Relaxed surfaces of LiNaO2Ac2Te2 (P4/nmm)

Miller indices refer to the conventional cell with roughly a = 4.4 Å, c = 20.2 Å. A slab's termination, or an adsorbate's site, needn't be the most stable one. Unless it was free, the lattice is the bulk crystal's, which may come from another functional.

A (001) slab (8 Ac, 4 Li, 4 Na, 8 O and 8 Te atoms), relaxed in r2SCAN+rVV10:
32
Lattice="4.3732 0 0 0 8.7463 0 0 0 35.9354" pbc="T T F"
Na 3.283 0.786 8.451
Na 3.283 5.724 8.452
Te 1.096 7.628 9.201
Te 3.283 3.255 10.098
Ac 1.096 1.124 11.961
Ac 1.096 5.388 11.962
O 3.283 1.051 13.146
O 3.283 5.461 13.145
O 1.096 7.63 13.115
O 1.096 3.256 13.239
Ac 3.283 3.256 14.386
Ac 3.283 7.629 14.354
Te 1.096 1.064 16.304
Te 1.096 5.449 16.297
Li 3.283 1.066 17.995
Li 1.096 3.26 17.988
Li 3.283 5.447 17.989
Li 1.096 7.626 17.994
Te 3.283 3.262 19.679
Te 3.283 7.623 19.686
Ac 1.096 1.07 21.597
Ac 1.096 5.443 21.629
O 3.283 1.07 22.744
O 1.096 3.275 22.837
O 1.096 7.611 22.838
O 3.283 5.442 22.868
Ac 3.283 3.201 24.022
Ac 3.283 7.685 24.022
Te 1.096 1.071 25.885
Te 3.283 5.444 26.782
Na 1.096 3.54 27.532
Na 1.096 7.348 27.531

A (001) slab (16 Ac, 8 Li, 8 Na, 16 O and 16 Te atoms), relaxed in r2SCAN+rVV10 with the first 36 atoms held:
64
Lattice="4.3732 0 0 0 8.7463 0 0 0 56.0709" pbc="T T F"
Li 3.28 1.093 17.968
Li 1.093 3.28 17.968
Li 3.28 5.466 17.968
Li 1.093 7.653 17.968
Te 3.28 3.28 19.662
Te 3.28 7.653 19.662
Ac 1.093 1.093 21.602
Ac 1.093 5.466 21.602
O 3.28 1.093 22.805
O 1.093 3.28 22.805
O 3.28 5.466 22.805
O 1.093 7.653 22.805
Ac 3.28 3.28 24.008
Ac 3.28 7.653 24.008
Te 1.093 1.093 25.946
Te 1.093 5.466 25.946
Na 3.28 1.093 28.035
Na 1.093 3.28 28.035
Na 3.28 5.466 28.035
Na 1.093 7.653 28.035
Te 3.28 3.28 30.125
Te 3.28 7.653 30.125
Ac 1.093 1.093 32.063
Ac 1.093 5.466 32.063
O 3.28 1.093 33.266
O 1.093 3.28 33.266
O 3.28 5.466 33.266
O 1.093 7.653 33.266
Ac 3.28 3.28 34.469
Ac 3.28 7.653 34.469
Te 1.093 1.093 36.408
Te 1.093 5.466 36.408
Li 3.28 1.093 38.103
Li 1.093 3.28 38.103
Li 3.28 5.466 38.103
Li 1.093 7.653 38.103
Na 3.317 0.809 8.416
Na 3.317 5.75 8.415
Te 1.131 7.653 9.173
Te 3.285 3.28 10.066
Ac 1.099 1.147 11.929
Ac 1.099 5.412 11.929
O 3.284 1.072 13.113
O 3.284 5.486 13.114
O 1.096 7.653 13.083
O 1.097 3.28 13.207
Ac 3.283 7.652 14.323
Ac 3.283 3.28 14.353
Te 1.095 1.087 16.277
Te 1.095 5.473 16.277
Te 3.281 3.286 39.794
Te 3.281 7.646 39.794
Ac 1.096 1.094 41.718
Ac 1.097 5.467 41.748
O 3.283 1.094 42.864
O 1.097 3.301 42.957
O 3.283 5.467 42.988
O 1.097 7.633 42.957
Ac 3.286 3.226 44.142
Ac 3.286 7.707 44.142
Te 1.099 1.093 46.005
Te 3.318 5.467 46.898
Na 1.131 3.564 47.655
Na 1.131 7.369 47.655
